Relaxed structures from a DFT study of the aqueous cleavage of the Zr-O bond of ZrF3-OZr(OH)3 (a cluster model of ZrO2) by acid hydrolysis with H3O⁺; 3 further explicit waters, hydrolysis

They can include metastable forms and fragments. Learned potentials proposed many of the starting structures.

The reactants' complex (3 F, 12 H, 8 O and 2 Zr atoms, charge +1, singlet), relaxed in B3LYP-D4 in a continuum of water:
25
pbc="F F F"
O 1.844 1.271 -2.034
Zr 0.921 0.761 -0.362
O -0.662 2.029 -0.308
O 0.829 0.142 1.588
O -0.337 -0.831 -1.048
Zr -2.173 -1.688 -0.317
F -1.528 -3.542 -0.47
F -3.78 -2.021 0.783
F -3.065 -1.69 -2.073
O 2.373 2.257 0.567
O -1.139 -1.514 1.663
O 2.635 -0.815 -0.342
O -2.714 0.471 -0.049
H -1.975 1.161 -0.133
H -0.809 2.724 -0.967
H 1.561 -0.059 2.188
H 0.028 -1.327 -1.801
H 2.233 2.57 1.476
H 2.691 3.016 0.052
H -0.345 -0.876 1.726
H -1.656 -1.423 2.479
H 3.038 -1.121 -1.171
H 2.583 -1.586 0.246
H 2.75 1.342 -2.364
H -3.302 0.751 0.67

The products' complex (3 F, 12 H, 8 O and 2 Zr atoms, charge +1, singlet), relaxed in B3LYP-D4 in a continuum of water:
25
pbc="F F F"
O 0.321 -0.293 2.09
Zr 1.317 -1.247 0.586
O -0.401 -1.873 -0.294
O 1.881 0.447 -0.332
O 2.637 -2.236 1.678
Zr -2.055 2.063 -0.436
F -2.709 2.216 -2.284
F -3.814 2.048 0.445
F -1.728 3.983 -0.164
O -2.274 -0.13 -0.289
O -0.84 1.851 1.386
O 2.224 -2.549 -1.107
O -0.143 1.603 -1.448
H 0.031 -0.683 2.927
H -0.489 -2.635 -0.885
H 2.735 0.902 -0.284
H 2.863 -3.177 1.678
H -1.535 -0.839 -0.327
H -3.016 -0.51 0.207
H -0.392 0.978 1.704
H -0.311 2.593 1.72
H 1.937 -2.423 -2.026
H 3.185 -2.691 -1.134
H -0.107 1.403 -2.396
H 0.683 1.2 -1.015
